Relaxed crystal structures

K2SnCl6 (P21/c), relaxed in r2SCAN+rVV10:
{"group": "P2_1/c", "cell": {"a": 6.974, "b": 7.029, "c": 12.094, "beta": 124.79}, "sites": [["K", "4e", 0.2632, 0.0439, 0.7515], ["Sn", "2a", 0, 0, 0], ["Cl", "4e", 0.1888, 0.0007, 0.2432], ["Cl", "4e", 0.2287, 0.7198, 0.0238], ["Cl", "4e", 0.3085, 0.2065, 0.0294]]}

KSnCl3 (P21/m), relaxed in r2SCAN+rVV10:
{"group": "P2_1/m", "cell": {"a": 5.693, "b": 6.972, "c": 7.762, "beta": 105.52}, "sites": [["K", "2e", 0.6708, 0.75, 0.3095], ["Sn", "2e", 0.0899, 0.25, 0.1054], ["Cl", "2e", 0.6446, 0.25, 0.1158], ["Cl", "4f", 0.1918, -0.0061, 0.3371]]}

Sr2SnCl6 (Immm), relaxed in r2SCAN+rVV10:
{"group": "Immm", "cell": {"a": 4.901, "b": 14.653, "c": 6.92}, "sites": [["Sn", "2a", 0, 0, 0], ["Sr", "4g", 0, 0.3337, 0], ["Cl", "4j", 0.5, 0, 0.2471], ["Cl", "8l", 0, 0.1656, 0.2489]]}

SrSnCl4 (Pmc21), relaxed in r2SCAN+rVV10:
{"group": "Pmc2_1", "cell": {"a": 4.457, "b": 8.959, "c": 7.642}, "sites": [["Sn", "2a", 0, 0.8458, 0.265], ["Sr", "2b", 0.5, 0.6413, 0.7386], ["Cl", "2a", 0, 0.8257, 0.838], ["Cl", "2b", 0.5, 0.6712, 0.1265], ["Cl", "2a", 0, 0.5833, 0.4566], ["Cl", "2b", 0.5, 0.9002, 0.4914]]}

Ba2SnCl6 (P31m), relaxed in r2SCAN+rVV10:
{"group": "P31m", "cell": {"a": 8.023, "c": 4.435}, "sites": [["Sn", "1a", 0, 0, 0.42], ["Ba", "2b", "1/3", "2/3", 0.0256], ["Cl", "3c", 0.2463, 0, 0.019], ["Cl", "3c", 0.5858, 0, 0.5224]]}

Ra2SnCl6 (P31m), relaxed in r2SCAN+rVV10:
{"group": "P31m", "cell": {"a": 8.204, "c": 4.503}, "sites": [["Sn", "1a", 0, 0, 0.4], ["Ra", "2b", "1/3", "2/3", 0.0231], ["Cl", "3c", 0.2419, 0, 0.0176], ["Cl", "3c", 0.5847, 0, 0.5204]]}

KSnCl3 (P213), relaxed in r2SCAN+rVV10:
{"group": "P2_13", "cell": {"a": 8.736}, "sites": [["K", "4a", 0.0819, 0.0819, 0.0819], ["Sn", "4a", 0.3634, 0.3634, 0.3634], ["Cl", "12b", 0.2671, 0.6046, 0.5002]]}

RaSnCl6 (R-3), relaxed in r2SCAN+rVV10:
{"group": "R-3", "cell": {"a": 9.266, "c": 8.506}, "sites": [["Sn", "3a", 0, 0, 0], ["Ra", "3b", 0, 0, 0.5], ["Cl", "18f", 0.1765, 0.2329, 0.1735]]}

RaSnCl6 (R-3m), relaxed in r2SCAN+rVV10:
{"group": "R-3m", "cell": {"a": 9.467, "c": 8.541}, "sites": [["Sn", "3a", 0, 0, 0], ["Ra", "3b", 0, 0, 0.5], ["Cl", "18h", 0.1187, 0.2374, 0.172]]}
